Relaxed structures from a DFT study of interstitial H at the Ga core of the 30° Shockley partial in GaAs (F-43m)

They can include metastable forms and reference structures, such as a clean host or a free molecule. Learned potentials proposed many of the starting structures, and made any amorphous part.

The defect in the dipole's cell (As288Ga288H, charge -1), relaxed in r2SCAN:
577
Lattice="21.4436 -19.6645 0.9696 20.3312 19.6645 -0.8532 0 0 16.0337" pbc="T T T"
As 12.506 9.384 -0.333
Ga 28.721 10.224 -0.287
As 17.197 6.132 -0.18
As 24.151 6.121 -0.153
Ga 26.456 6.937 -0.206
As 19.49 9.394 -0.16
As 26.425 9.389 -0.209
Ga 14.835 10.212 -0.223
Ga 21.805 10.207 -0.156
As 14.884 12.673 -0.176
Ga 17.263 3.682 -0.117
Ga 24.22 3.667 -0.101
Ga 19.517 6.941 -0.149
As 21.806 12.662 -0.119
Ga 17.203 13.485 -0.115
Ga 24.114 13.478 -0.149
As 24.138 15.933 -0.075
As 17.253 15.943 -0.046
Ga 19.58 16.777 -0.019
As 12.97 -0.456 0.141
Ga 15.216 0.415 0.052
Ga 26.875 -2.866 0.211
Ga 12.988 -2.916 0.286
As 31.661 -3.594 0.381
Ga 10.728 -6.304 0.469
Ga 31.646 -6.085 0.464
As 10.757 -3.895 0.475
As 8.39 -7.006 0.596
Ga 6.099 -2.899 0.72
Ga 34.001 -2.814 0.859
As 6.14 -0.425 0.859
Ga 3.901 0.445 0.966
As 41.226 -0.424 1.101
Ga 38.934 0.409 1.161
As 4.219 2.887 1.202
As 34.168 -0.368 1.279
Ga 6.581 3.692 1.265
As 6.638 6.148 1.366
Ga 34.487 3.747 1.506
As 34.524 6.19 1.535
Ga 8.986 6.934 1.556
Ga 11.337 10.259 1.633
As 11.429 2.81 1.683
As 32.189 2.993 1.671
As 13.695 6.122 1.735
Ga 29.907 6.996 1.671
As 29.89 9.436 1.693
As 9.583 -0.62 1.764
Ga 13.748 3.671 1.804
Ga 27.679 3.681 1.848
As 27.62 6.137 1.79
Ga 16.021 6.945 1.813
As 16.005 9.399 1.796
As 22.961 9.388 1.844
Ga 18.329 10.211 1.845
Ga 25.269 10.203 1.804
As 25.262 12.654 1.836
As 30.044 -0.413 1.942
As 18.434 2.856 1.911
As 25.383 2.852 1.906
Ga 20.747 3.67 1.919
As 20.68 6.122 1.863
Ga 22.992 6.935 1.853
As 18.351 12.667 1.89
Ga 20.665 13.486 1.901
As 23.221 -0.422 2.043
Ga 25.524 0.397 1.999
As 20.711 15.943 1.978
Ga 23.024 16.776 1.959
As 16.278 -0.415 2.113
Ga 11.766 0.398 2.075
Ga 18.577 0.408 2.067
As 18.729 -16.79 2.208
Ga 21.04 -15.958 2.175
As 21.105 -13.502 2.249
As 21.046 -3.686 2.185
Ga 16.41 -2.867 2.214
Ga 23.363 -2.875 2.182
Ga 16.495 -12.669 2.311
Ga 23.426 -12.682 2.258
As 16.5 -10.219 2.334
As 23.451 -10.227 2.285
Ga 18.809 -9.406 2.288
Ga 25.779 -9.412 2.325
As 18.785 -6.953 2.272
As 25.771 -6.956 2.296
Ga 14.153 -6.157 2.35
Ga 21.098 -6.139 2.254
As 14.117 -3.703 2.305
As 28.061 -3.685 2.267
Ga 30.389 -2.831 2.301
Ga 28.107 -6.145 2.357
Ga 9.556 -3.008 2.407
Ga 32.171 0.649 2.37
As 30.456 -10.258 2.482
Ga 11.874 -9.44 2.466
As 11.859 -6.997 2.494
As 32.795 -6.935 2.554
Ga 7.232 -6.2 2.615
As 7.251 -3.755 2.669
Ga 7.494 0.418 2.746
Ga 35.133 -6.159 2.774
As 35.194 -3.697 2.843
Ga 37.546 -2.895 2.938
As 2.833 -0.424 2.976
Ga 0.548 0.42 3.037
As 37.79 -0.439 3.148
Ga 35.505 0.362 3.245
As 7.797 2.83 3.258
As 35.615 2.855 3.46
Ga 10.172 3.591 3.608
As 10.166 6.073 3.596
Ga 33.376 6.989 3.56
Ga 31.082 3.843 3.686
As 31.048 6.26 3.678
Ga 12.496 6.934 3.709
As 12.496 9.405 3.666
Ga 28.735 10.224 3.718
As 28.84 2.857 3.836
As 17.192 6.125 3.833
Ga 26.463 6.951 3.798
As 26.43 9.402 3.797
Ga 14.827 10.221 3.787
As 14.847 12.682 3.824
As 14.929 2.853 3.852
As 21.918 2.852 3.932
Ga 17.256 3.671 3.897
Ga 24.221 3.668 3.905
As 24.159 6.123 3.853
Ga 19.514 6.938 3.862
As 19.491 9.392 3.851
Ga 21.807 10.209 3.854
As 21.819 12.666 3.892
Ga 17.177 13.486 3.892
Ga 24.13 13.488 3.86
As 24.182 15.947 3.93
As 26.629 -0.428 4.047
Ga 22.063 0.4 4.037
Ga 28.917 0.372 3.968
As 17.235 15.942 3.977
Ga 19.56 16.773 3.996
As 19.767 -0.419 4.061
Ga 15.059 0.41 4.089
As 22.183 -16.782 4.173
Ga 17.576 -15.965 4.23
Ga 24.512 -15.95 4.183
As 17.578 -3.69 4.214
As 24.536 -3.694 4.211
Ga 19.882 -2.87 4.18
Ga 26.86 -2.875 4.238
As 12.733 -0.435 4.197
As 17.637 -13.505 4.297
As 24.584 -13.496 4.266
Ga 19.947 -12.684 4.262
Ga 26.918 -12.68 4.329
As 19.964 -10.227 4.289
As 26.953 -10.221 4.347
Ga 15.346 -9.412 4.349
Ga 22.282 -9.41 4.285
As 15.323 -6.963 4.338
As 22.266 -6.956 4.265
Ga 17.626 -6.142 4.276
Ga 24.592 -6.148 4.286
Ga 12.941 -2.883 4.298
As 13.047 -10.24 4.437
As 29.304 -6.933 4.399
As 31.663 -3.591 4.392
Ga 29.292 -9.405 4.458
Ga 10.669 -6.14 4.486
Ga 31.643 -6.077 4.525
As 10.637 -3.661 4.499
As 8.383 -6.992 4.604
Ga 6.169 -2.9 4.722
As 6.416 -0.437 4.817
Ga 34.04 -2.853 4.854
Ga 4.089 0.419 4.938
Ga 32.253 0.645 4.855
As 41.152 -0.425 5.13
Ga 38.862 0.412 5.204
As 4.248 2.875 5.201
As 34.377 -0.435 5.275
Ga 6.597 3.682 5.259
As 6.647 6.141 5.364
Ga 34.508 3.75 5.483
As 34.532 6.192 5.543
As 32.226 2.972 5.635
Ga 8.989 6.937 5.558
Ga 11.333 10.264 5.644
As 11.387 2.786 5.714
As 13.676 6.119 5.747
Ga 29.901 7.004 5.708
As 29.888 9.442 5.713
Ga 13.724 3.656 5.82
Ga 27.669 3.685 5.82
As 27.615 6.141 5.795
Ga 16.009 6.939 5.821
As 15.995 9.396 5.803
Ga 25.269 10.198 5.814
As 30.24 -0.356 5.939
As 18.441 2.855 5.917
As 25.376 2.852 5.914
Ga 20.752 3.669 5.926
As 20.684 6.121 5.871
Ga 22.995 6.933 5.858
As 22.961 9.386 5.852
Ga 18.321 10.208 5.852
As 25.259 12.648 5.851
As 18.335 12.664 5.893
Ga 20.656 13.484 5.903
Ga 18.596 0.407 6.039
Ga 25.485 0.395 6.039
As 20.719 15.941 5.975
Ga 23.032 16.781 5.952
As 16.304 -0.423 6.06
As 23.193 -0.425 6.069
As 18.714 -16.788 6.221
Ga 21.029 -15.956 6.187
As 21.042 -3.688 6.199
Ga 16.412 -2.874 6.207
Ga 23.357 -2.876 6.196
As 21.1 -13.5 6.259
Ga 16.501 -12.667 6.317
Ga 23.42 -12.675 6.269
As 16.501 -10.217 6.346
As 23.45 -10.22 6.293
Ga 18.809 -9.405 6.299
Ga 25.779 -9.405 6.339
As 18.782 -6.953 6.282
As 25.777 -6.947 6.307
Ga 14.159 -6.161 6.344
Ga 21.093 -6.141 6.26
As 14.119 -3.709 6.283
As 28.08 -3.662 6.279
Ga 30.412 -2.794 6.314
Ga 11.627 0.387 6.271
Ga 11.874 -9.443 6.44
As 11.863 -7.002 6.436
Ga 28.114 -6.125 6.376
As 30.453 -10.255 6.492
As 32.78 -6.928 6.591
Ga 7.228 -6.212 6.634
Ga 9.523 -3.006 6.625
As 7.225 -3.772 6.715
Ga 35.123 -6.154 6.797
As 35.174 -3.692 6.882
As 2.87 -0.417 6.914
Ga 7.35 0.438 6.947
Ga 37.521 -2.882 6.96
Ga 0.579 0.42 6.993
As 37.703 -0.42 7.204
As 9.517 -0.613 7.255
Ga 35.404 0.439 7.337
As 7.758 2.856 7.286
As 35.597 2.9 7.48
Ga 10.15 3.608 7.629
As 10.156 6.083 7.604
Ga 33.369 6.995 7.565
Ga 31.086 3.726 7.673
As 31.068 6.181 7.675
Ga 12.485 6.953 7.72
As 12.481 9.426 7.687
Ga 28.722 10.224 7.73
As 28.81 2.893 7.83
As 17.197 6.133 7.838
Ga 26.457 6.936 7.809
As 26.426 9.388 7.807
Ga 14.818 10.223 7.794
As 14.829 12.681 7.845
Ga 28.995 0.45 7.896
As 21.915 2.848 7.943
As 14.951 2.851 7.854
Ga 17.263 3.683 7.9
Ga 24.22 3.667 7.915
As 24.152 6.12 7.864
Ga 19.517 6.941 7.868
As 19.489 9.393 7.858
Ga 21.804 10.206 7.861
As 21.807 12.661 7.897
Ga 17.165 13.484 7.899
Ga 24.114 13.478 7.867
As 24.138 15.933 7.942
As 26.699 -0.414 8.023
As 17.253 15.941 7.97
Ga 19.581 16.774 7.997
As 19.725 -0.418 8.079
Ga 15.216 0.414 8.069
Ga 22.029 0.396 8.058
As 22.191 -16.784 8.171
Ga 17.575 -15.961 8.246
Ga 24.519 -15.954 8.181
As 17.562 -3.686 8.225
As 24.544 -3.685 8.217
Ga 19.868 -2.869 8.19
As 12.97 -0.456 8.158
As 17.635 -13.502 8.308
As 24.586 -13.5 8.266
Ga 19.945 -12.683 8.273
Ga 26.921 -12.692 8.333
As 19.965 -10.227 8.298
Ga 22.281 -9.41 8.295
As 15.31 -6.959 8.35
As 22.259 -6.955 8.268
Ga 17.617 -6.14 8.286
Ga 24.577 -6.142 8.287
Ga 12.988 -2.916 8.303
Ga 26.871 -2.865 8.251
As 13.026 -10.219 8.445
As 26.951 -10.23 8.354
Ga 15.335 -9.411 8.358
As 29.303 -6.933 8.404
As 31.646 -3.598 8.398
Ga 29.285 -9.404 8.471
Ga 10.729 -6.304 8.486
As 10.758 -3.895 8.492
As 8.392 -7.006 8.613
Ga 31.653 -6.09 8.607
Ga 6.1 -2.899 8.737
Ga 33.996 -2.813 8.885
As 6.14 -0.425 8.876
Ga 3.901 0.444 8.983
As 41.222 -0.426 9.116
Ga 38.93 0.408 9.179
As 4.218 2.885 9.219
As 34.161 -0.366 9.301
Ga 6.58 3.691 9.282
As 6.636 6.145 9.385
Ga 34.487 3.749 9.52
As 34.524 6.192 9.551
Ga 8.985 6.936 9.57
As 11.428 2.81 9.7
As 32.189 2.996 9.691
As 13.692 6.129 9.741
Ga 29.908 6.996 9.687
As 29.89 9.436 9.71
Ga 11.32 10.345 9.655
As 9.583 -0.62 9.781
Ga 13.745 3.676 9.815
As 27.62 6.137 9.805
Ga 16.018 6.95 9.826
As 15.999 9.404 9.808
Ga 25.27 10.202 9.821
As 18.435 2.856 9.928
As 25.382 2.854 9.922
Ga 20.748 3.669 9.936
Ga 27.679 3.68 9.862
As 20.681 6.122 9.88
Ga 22.993 6.934 9.869
As 22.962 9.388 9.861
Ga 18.323 10.213 9.859
As 18.342 12.669 9.894
As 25.263 12.654 9.852
Ga 20.658 13.486 9.911
As 30.031 -0.38 9.952
Ga 25.523 0.399 10.018
As 20.71 15.943 9.995
Ga 23.024 16.775 9.975
As 16.279 -0.416 10.129
As 23.221 -0.423 10.059
Ga 11.767 0.399 10.091
Ga 18.578 0.407 10.084
As 18.727 -16.791 10.224
Ga 21.037 -15.959 10.191
As 21.044 -3.687 10.202
Ga 16.411 -2.868 10.231
Ga 23.36 -2.876 10.202
As 21.102 -13.504 10.266
Ga 16.496 -12.669 10.327
Ga 23.421 -12.685 10.275
As 16.5 -10.219 10.35
As 23.444 -10.23 10.302
Ga 18.809 -9.406 10.305
Ga 25.77 -9.416 10.344
As 18.786 -6.953 10.287
As 25.738 -6.959 10.304
Ga 21.098 -6.14 10.269
As 14.117 -3.704 10.322
As 28.063 -3.683 10.291
Ga 30.383 -2.783 10.301
Ga 14.155 -6.157 10.367
Ga 28.062 -6.151 10.357
Ga 9.556 -3.008 10.424
Ga 32.167 0.654 10.397
As 30.461 -10.262 10.494
Ga 11.875 -9.44 10.483
As 11.861 -6.997 10.512
Ga 7.233 -6.2 10.632
As 7.251 -3.755 10.686
As 32.671 -6.856 10.755
Ga 35.045 -6.17 10.799
Ga 7.494 0.418 10.763
As 35.201 -3.704 10.857
Ga 37.544 -2.897 10.952
As 2.832 -0.425 10.992
Ga 0.545 0.417 11.053
As 37.788 -0.44 11.165
Ga 35.507 0.373 11.262
As 7.796 2.83 11.274
As 35.616 2.863 11.474
Ga 10.171 3.593 11.624
As 10.165 6.075 11.61
Ga 33.377 6.99 11.577
Ga 31.083 3.848 11.704
As 31.049 6.263 11.695
Ga 12.496 6.937 11.716
As 12.495 9.402 11.66
Ga 28.735 10.224 11.735
As 17.19 6.126 11.846
Ga 26.464 6.949 11.815
As 26.431 9.4 11.814
Ga 14.822 10.226 11.801
As 14.852 12.687 11.82
As 14.928 2.854 11.863
As 21.919 2.851 11.949
As 28.838 2.867 11.854
Ga 17.255 3.673 11.912
Ga 24.222 3.668 11.922
As 24.16 6.123 11.87
Ga 19.512 6.939 11.877
As 19.49 9.394 11.864
Ga 21.806 10.209 11.869
As 21.817 12.667 11.903
Ga 17.176 13.486 11.898
Ga 24.129 13.487 11.874
As 24.181 15.947 11.947
Ga 28.913 0.386 11.994
As 17.234 15.943 11.992
Ga 19.558 16.773 12.013
As 19.769 -0.419 12.078
As 26.628 -0.423 12.064
Ga 15.059 0.411 12.103
Ga 22.065 0.4 12.055
As 22.179 -16.787 12.189
Ga 17.577 -15.962 12.247
Ga 24.506 -15.957 12.2
As 17.579 -3.69 12.232
As 24.534 -3.696 12.227
Ga 19.882 -2.871 12.198
As 12.733 -0.435 12.214
As 17.637 -13.503 12.314
As 24.574 -13.506 12.283
Ga 19.947 -12.683 12.279
Ga 26.903 -12.694 12.346
As 19.962 -10.227 12.306
Ga 22.279 -9.411 12.303
As 22.26 -6.957 12.282
Ga 24.584 -6.151 12.312
Ga 17.63 -6.142 12.294
As 31.697 -3.463 12.338
Ga 12.941 -2.883 12.315
Ga 26.856 -2.87 12.26
As 26.932 -10.243 12.365
Ga 15.348 -9.411 12.366
As 15.326 -6.963 12.356
As 29.219 -6.992 12.357
As 13.048 -10.239 12.454
Ga 29.265 -9.434 12.454
Ga 10.67 -6.14 12.503
As 10.637 -3.661 12.516
As 8.383 -6.992 12.62
Ga 6.168 -2.9 12.739
Ga 34.058 -2.815 12.849
As 6.416 -0.437 12.834
Ga 31.369 -5.867 12.948
Ga 32.243 0.645 12.884
Ga 4.089 0.418 12.955
As 41.151 -0.426 13.147
Ga 38.862 0.412 13.22
As 4.248 2.874 13.217
As 34.384 -0.409 13.298
Ga 6.596 3.681 13.276
As 6.648 6.14 13.379
Ga 34.51 3.754 13.501
As 34.533 6.195 13.56
Ga 8.989 6.943 13.572
As 11.386 2.787 13.73
As 32.228 2.977 13.652
Ga 29.902 7.006 13.726
As 29.888 9.443 13.731
Ga 11.363 10.224 13.662
Ga 13.725 3.653 13.833
Ga 27.671 3.685 13.842
As 13.678 6.113 13.756
As 27.615 6.142 13.814
Ga 16.009 6.938 13.835
As 15.999 9.395 13.813
Ga 25.268 10.198 13.831
As 18.44 2.856 13.933
As 25.376 2.853 13.933
Ga 20.752 3.67 13.943
As 20.682 6.122 13.886
Ga 22.994 6.934 13.874
As 22.96 9.386 13.868
Ga 18.324 10.209 13.866
As 25.256 12.648 13.867
As 18.343 12.665 13.9
Ga 20.661 13.485 13.916
As 30.23 -0.349 13.959
As 20.718 15.942 13.992
Ga 23.031 16.781 13.969
As 16.304 -0.421 14.076
As 23.195 -0.426 14.087
Ga 18.596 0.407 14.056
Ga 25.488 0.397 14.057
As 18.713 -16.788 14.238
Ga 21.027 -15.957 14.204
As 21.042 -3.688 14.217
Ga 16.412 -2.873 14.224
Ga 23.358 -2.877 14.214
As 21.097 -13.501 14.277
Ga 16.502 -12.665 14.334
Ga 23.417 -12.677 14.286
As 23.446 -10.223 14.311
Ga 18.81 -9.404 14.317
As 18.784 -6.952 14.302
As 25.772 -6.945 14.329
Ga 21.097 -6.141 14.282
H 30.58 -5.318 14.292
As 14.119 -3.708 14.3
As 28.086 -3.664 14.28
Ga 30.43 -2.808 14.298
Ga 11.626 0.388 14.288
As 16.502 -10.216 14.363
Ga 25.771 -9.4 14.355
Ga 14.16 -6.161 14.361
Ga 28.129 -6.135 14.362
As 30.459 -10.252 14.499
Ga 11.875 -9.443 14.457
As 11.863 -7.002 14.452
As 32.887 -6.999 14.613
Ga 9.523 -3.006 14.642
Ga 7.226 -6.212 14.65
As 7.225 -3.772 14.732
Ga 35.175 -6.167 14.819
As 35.171 -3.695 14.887
As 2.871 -0.416 14.931
Ga 37.515 -2.884 14.974
Ga 0.58 0.421 15.009
Ga 7.35 0.437 14.964
As 37.708 -0.422 15.222
As 9.516 -0.613 15.271
As 7.758 2.855 15.303
Ga 35.416 0.45 15.355
As 35.601 2.908 15.499
Ga 10.148 3.609 15.646
As 10.157 6.084 15.621
Ga 33.37 6.995 15.583
Ga 31.085 3.729 15.688
As 31.068 6.183 15.693
Ga 12.497 6.922 15.741
Ga 29.003 0.448 15.918
As 14.95 2.852 15.871
As 28.811 2.893 15.855
As 26.705 -0.413 16.042
As 21.914 2.849 15.96
As 19.725 -0.417 16.096
Ga 22.029 0.396 16.074
As 22.191 -16.784 16.188
Ga 24.519 -15.954 16.197
As 17.562 -3.685 16.243
As 24.548 -3.688 16.234
Ga 19.869 -2.868 16.207
Ga 17.578 -15.957 16.264
As 17.637 -13.499 16.326
As 24.587 -13.5 16.282
Ga 19.947 -12.681 16.291
Ga 26.922 -12.691 16.346
As 19.966 -10.225 16.316
Ga 22.283 -9.408 16.313
As 22.265 -6.954 16.294
Ga 17.618 -6.139 16.304
Ga 24.588 -6.145 16.308
As 26.953 -10.23 16.366
Ga 15.336 -9.411 16.376
As 15.31 -6.958 16.367
As 29.304 -6.945 16.416
As 13.026 -10.219 16.463
Ga 29.29 -9.409 16.479
